Relaxed point defects in AgAu3Sc4O8 (Pmma)

Each is one defect in a periodic cell, named by the atoms that it adds and removes. Nearby atoms may have rearranged, and its site needn't be the most stable one. Unless it was free, the lattice is the bulk crystal's, which may come from another functional.

Au in place of one Sc atom (Ag8Au25O64Sc31, charge -1, atomic moments summing to 1 μB), relaxed in r2SCAN:
128
Lattice="0 -12.8972 0 0 -6.4486 -11.1706 12.2529 -6.4486 0" pbc="T T T"
Sc 12.25 -25.769 -11.169
Sc 6.066 -9.674 -11.166
O 7.135 -20.985 -10.259
O 7.18 -17.746 -10.254
O 7.18 -14.5 -10.253
O 7.131 -11.259 -10.259
O 11.185 -24.243 -10.167
Au 9.174 -20.986 -10.237
O 11.196 -20.918 -10.18
Au 9.212 -17.755 -10.249
O 11.24 -17.731 -10.247
Au 9.212 -14.497 -10.247
O 11.241 -14.515 -10.245
Au 9.168 -11.278 -10.228
Ag 3.077 -19.325 -9.318
O 5.173 -19.341 -9.314
O 5.198 -16.123 -9.33
O 0.986 -12.905 -9.332
Ag 3.075 -12.922 -9.319
O 5.17 -12.905 -9.314
O 1.024 -9.675 -9.317
Au 3.057 -9.673 -9.302
O 5.094 -9.672 -9.288
O 0.988 -6.444 -9.33
Au 3.18 -16.122 -9.163
O 1.216 -16.124 -8.869
Sc 6.139 -20.94 -8.379
Sc 6.163 -17.758 -8.38
Sc 0.057 -17.728 -8.364
Sc 0.061 -14.519 -8.364
Sc 6.162 -14.488 -8.381
Sc 0.009 -11.32 -8.381
Sc 6.134 -11.304 -8.379
Sc 0.012 -8.029 -8.38
Au 9.207 -16.123 -7.455
O 11.243 -16.123 -7.468
O 11.229 -22.57 -7.428
O 7.111 -19.356 -7.431
Ag 9.208 -19.372 -7.44
O 11.301 -19.352 -7.439
O 7.168 -16.122 -7.432
O 7.109 -12.888 -7.432
Ag 9.208 -12.877 -7.441
O 11.302 -12.896 -7.438
O 7.151 -9.675 -7.444
Au 9.195 -9.675 -7.435
Au 3.074 -17.749 -6.478
O 5.116 -17.728 -6.521
Au 3.075 -14.498 -6.477
O 5.116 -14.517 -6.521
O 1.037 -11.274 -6.519
Au 3.069 -11.285 -6.521
O 5.106 -11.277 -6.515
O 1.038 -8.075 -6.518
Au 3.07 -8.065 -6.52
O 5.107 -8.07 -6.515
O 1.04 -14.503 -6.447
O 1.039 -4.844 -6.446
Sc 6.127 -16.122 -5.586
Sc 12.245 -16.123 -5.596
Sc 0 -12.898 -5.586
Sc 6.127 -12.898 -5.586
Sc 6.126 -9.674 -5.586
Sc 0 -6.449 -5.586
Sc 6.125 -6.45 -5.586
Sc 0.009 -3.225 -5.575
O 11.216 -20.97 -4.652
O 7.136 -17.728 -4.651
Au 9.178 -17.748 -4.698
O 11.213 -17.741 -4.725
O 7.137 -14.516 -4.651
Au 9.179 -14.497 -4.696
O 11.214 -14.504 -4.726
O 7.146 -11.277 -4.657
Au 9.183 -11.283 -4.654
O 11.215 -11.272 -4.654
O 7.147 -8.07 -4.658
Au 9.184 -8.063 -4.654
Au 3.045 -16.123 -3.72
O 5.085 -16.122 -3.741
O 0.95 -12.893 -3.732
Ag 3.044 -12.874 -3.734
O 5.141 -12.889 -3.742
O 1.024 -9.674 -3.743
Au 3.058 -9.674 -3.74
O 5.102 -9.673 -3.728
O 0.95 -6.451 -3.734
Ag 3.044 -6.472 -3.734
O 5.143 -6.459 -3.741
O 1.01 -3.224 -3.704
Sc 12.244 -20.925 -2.79
Sc 12.192 -17.725 -2.807
Sc 6.089 -14.487 -2.792
Sc 12.195 -14.516 -2.807
Sc 6.114 -11.306 -2.793
Sc 12.241 -11.318 -2.791
Sc 6.119 -8.043 -2.793
Sc 6.089 -4.86 -2.792
O 11.036 -16.12 -2.303
Au 9.072 -16.124 -2.012
O 7.08 -12.904 -1.859
Ag 9.176 -12.92 -1.856
O 7.158 -9.675 -1.885
Au 9.195 -9.674 -1.872
O 11.228 -9.672 -1.855
O 7.082 -6.443 -1.858
Ag 9.177 -6.427 -1.855
O 11.266 -19.339 -1.84
O 7.055 -16.122 -1.843
O 11.265 -12.903 -1.841
O 1.057 -11.325 -0.991
O 1.067 -8.001 -1.004
Au 3.04 -14.491 -0.924
O 5.072 -14.499 -0.919
Au 3.078 -11.263 -0.939
O 5.117 -11.26 -0.914
Au 3.085 -8.072 -0.945
O 5.122 -8.088 -0.914
Au 3.041 -4.851 -0.928
O 1.012 -4.832 -0.927
O 5.072 -4.848 -0.919
O 1.012 -1.616 -0.924
Sc 6.126 -12.898 -0.001
Au -0.001 -9.674 -0.001
Sc 6.186 -9.674 -0.007
Sc 0.003 -6.474 -0.003
Sc 6.127 -6.449 -0.001
Sc 0 -3.225 -0.001

Sc in place of one Ag atom (Ag15Au48O128Sc65, charge +2), loosely relaxed in r2SCAN:
256
Lattice="-12.2529 0 11.1706 12.2529 0 11.1706 0 12.8972 11.1706" pbc="T T T"
O 1.09 0 1.85
Sc -0.058 1.612 2.804
Ag -3.07 -0.001 3.728
O -0.97 -0.001 3.714
O 1.033 1.615 4.632
Au 3.063 1.581 4.585
Sc -0.005 -0.001 5.587
Sc 6.131 -0.001 5.587
Sc 0.006 3.232 5.591
O -5.101 1.619 6.517
Au -3.062 1.613 6.507
O -1.022 1.621 6.495
O -1.024 4.825 6.506
O -7.102 0 7.441
O 0.973 0 7.422
O 5.153 -0.001 7.422
O 1.026 3.222 7.439
Au 3.063 3.213 7.43
O 5.1 3.223 7.439
O 0.97 6.453 7.437
Ag 3.063 -0.001 7.465
Sc -6.131 1.594 8.369
Sc -0.001 1.592 8.377
Sc 6.126 1.592 8.377
Sc -0.001 4.859 8.378
Sc -0.001 8.041 8.379
O -5.155 0 9.32
Ag -3.058 0 9.303
O -0.965 0 9.311
O 7.091 -0.001 9.311
Ag 9.184 0 9.302
O -5.108 3.211 9.317
Au -3.064 3.216 9.308
O -1.022 3.224 9.302
Ag -3.063 6.449 9.317
O -0.968 6.453 9.321
O -1.018 9.685 9.317
O 1.026 1.624 10.24
Au 3.063 1.616 10.239
O 5.099 1.624 10.24
O 1.026 4.831 10.244
Au 3.063 4.837 10.242
O 5.1 4.831 10.244
Au -9.19 1.579 10.312
O -7.162 1.6 10.269
O 1.028 8.081 10.253
Au 3.063 8.071 10.255
Sc -6.063 -0.001 11.154
Sc 0.005 0 11.164
Sc 6.121 -0.001 11.165
Sc 12.189 -0.001 11.154
Sc -6.118 3.228 11.169
Sc -0.001 3.225 11.167
Sc 6.127 3.225 11.167
Sc -6.125 6.449 11.171
Sc -0.002 6.448 11.171
Sc 6.128 6.447 11.171
Sc -0.009 9.669 11.17
O -5.099 1.608 12.105
Au -3.057 1.606 12.1
O -1.023 1.621 12.092
O 7.148 1.62 12.092
Au 9.183 1.605 12.1
O 11.224 1.608 12.105
O -5.105 4.817 12.103
Au -3.065 4.833 12.1
O -1.027 4.831 12.095
O 7.153 4.831 12.094
O -5.101 8.065 12.095
Au -3.062 8.064 12.1
O -1.023 8.08 12.102
O -1.027 11.289 12.106
Sc -9.19 0.02 12.962
O -7.217 0.001 13.021
O 0.97 0 13.016
Ag 3.063 0 13.022
O 5.156 -0.001 13.016
Au -9.19 3.133 13.038
O -11.222 3.194 13.038
O -7.159 3.194 13.038
O 1.021 3.227 13.028
Au 3.063 3.224 13.028
O 5.104 3.227 13.028
O -7.102 6.444 13.02
Ag 3.063 6.431 13.022
O 0.975 6.453 13.02
O 5.151 6.452 13.02
O 1.031 9.701 13.037
Au 3.063 9.761 13.038
Sc -6.069 1.612 13.975
Sc 0.005 1.592 13.96
Sc 6.121 1.592 13.96
Sc -6.131 4.867 13.966
Sc 0.001 4.854 13.962
Sc 6.125 4.854 13.962
Sc -6.128 8.042 13.962
Sc 0.004 8.03 13.966
Sc 6.122 8.029 13.966
Sc -0.052 11.285 13.974
O -5.157 -0.001 14.885
Ag -3.057 0 14.899
O -0.963 0 14.906
O 7.089 0 14.906
O -5.103 3.225 14.894
Au -3.058 3.222 14.891
O -1.019 3.225 14.895
O 7.145 3.225 14.895
Au 9.184 3.222 14.891
O 11.229 3.226 14.894
O -5.16 6.445 14.903
Ag -3.063 6.449 14.899
Ag 9.189 6.449 14.899
O -0.967 6.451 14.903
O 7.093 6.451 14.903
O -5.108 9.671 14.895
Au -3.068 9.674 14.891
O -1.023 9.672 14.893
O 7.149 9.672 14.894
O -7.161 1.615 15.803
O 1.026 1.621 15.832
Au 3.063 1.614 15.829
O 5.1 1.621 15.832
O -11.223 4.826 15.827
Au -9.19 4.833 15.823
O -7.157 4.826 15.828
O 1.026 4.825 15.833
Au 3.063 4.833 15.831
O 5.101 4.825 15.833
Au -9.19 8.062 15.831
O -7.153 8.071 15.833
O 1.03 8.071 15.828
Au 3.063 8.064 15.824
O 5.096 8.071 15.828
O 1.034 11.281 15.805
Au 3.063 11.315 15.758
O 5.092 11.281 15.805
Sc 0.001 0 16.753
Sc 6.125 0 16.753
Sc -6.133 3.231 16.762
Sc -0.001 3.221 16.754
Sc 6.126 3.221 16.754
Sc -0.001 6.445 16.757
Sc 6.127 6.445 16.757
Sc -6.126 6.452 16.757
Sc 12.251 6.452 16.757
Sc -6.127 9.675 16.755
Sc 0.005 9.665 16.761
Sc 6.121 9.665 16.761
O -5.106 1.621 17.665
Au -3.065 1.613 17.678
O -1.027 1.619 17.688
O -5.103 4.825 17.677
Au -3.064 4.834 17.682
O -1.025 4.825 17.684
O 7.151 4.824 17.684
Au 9.19 4.833 17.682
O -5.102 8.073 17.684
Au -3.063 8.065 17.683
O -1.025 8.072 17.677
O 7.151 8.072 17.677
Au 9.189 8.065 17.683
O 11.228 8.073 17.684
O -5.101 11.278 17.688
Au -3.062 11.287 17.676
O -1.022 11.276 17.665
O 7.148 11.276 17.666
O 0.975 0 18.612
O 1.026 3.218 18.625
Au 3.063 3.21 18.637
O 5.1 3.218 18.625
Ag -9.19 6.448 18.612
O 0.97 6.444 18.607
Ag 3.063 6.447 18.612
O 5.156 6.444 18.607
O -7.097 6.452 18.607
O -11.227 9.679 18.625
Au -9.19 9.686 18.637
O -7.153 9.679 18.625
O 1.025 9.674 18.61
Au 3.063 9.681 18.601
O 5.1 9.674 18.61
Sc 0.004 1.594 19.539
Sc -6.126 4.859 19.549
Sc -0.002 4.856 19.549
Sc 6.128 4.856 19.549
Sc -6.125 8.041 19.55
Sc -0.001 8.037 19.549
Sc 6.127 8.037 19.549
Sc -6.131 11.303 19.54
Sc -0.001 11.304 19.547
Sc 6.127 11.304 19.548
O -0.972 0 20.491
O -5.105 3.224 20.473
Au -3.063 3.216 20.479
O -1.019 3.212 20.487
Ag -3.064 6.449 20.488
O -0.968 6.443 20.492
O 7.094 6.443 20.492
O -5.159 6.453 20.492
O -5.109 9.685 20.488
Au -3.065 9.681 20.482
O -1.023 9.672 20.473
O 7.148 9.672 20.473
Au 9.19 9.681 20.481
O 1.035 1.6 21.44
O 1.028 4.815 21.424
Au 3.063 4.826 21.425
O 5.098 4.815 21.424
O -7.155 8.08 21.424
O 1.026 8.065 21.414
Au 3.063 8.059 21.413
O 5.1 8.065 21.414
O -11.218 11.297 21.44
O -7.162 11.297 21.441
O 1.026 11.272 21.41
Au 3.063 11.281 21.41
O 5.1 11.272 21.41
Au -9.19 11.319 21.487
Sc -0.01 3.228 22.34
Sc -0.002 6.449 22.341
Sc -6.119 9.669 22.34
Sc -0.001 9.672 22.338
Sc 6.127 9.671 22.338
Au -3.062 4.832 23.271
O -1.022 4.817 23.273
O -5.105 8.08 23.272
Au -3.065 8.064 23.271
O -1.027 8.065 23.265
O -5.099 11.289 23.277
Au -3.058 11.292 23.268
O -1.023 11.276 23.262
O 7.149 11.275 23.262
Au 9.184 11.291 23.269
O 0.975 6.444 24.191
Ag 3.063 6.468 24.192
O -7.158 9.701 24.208
O 1.021 9.67 24.198
Au 3.063 9.672 24.2
O 5.105 9.67 24.198
Sc 0.004 4.867 25.137
Sc 0.001 8.042 25.133
Sc -6.075 11.285 25.145
Sc 0.004 11.305 25.13
Sc 6.122 11.305 25.13
O -0.967 6.445 26.074
Au -3.059 9.675 26.061
O -1.019 9.672 26.065
O 1.026 8.071 27.004
O 1.026 11.276 27.002
Au 3.063 11.282 26.999
O 5.1 11.276 27.002
Sc 0 9.676 27.925
Au -3.065 11.287 28.846
O -1.026 11.278 28.858
Ag 3.063 12.895 29.748
Sc 0.004 11.303 30.711
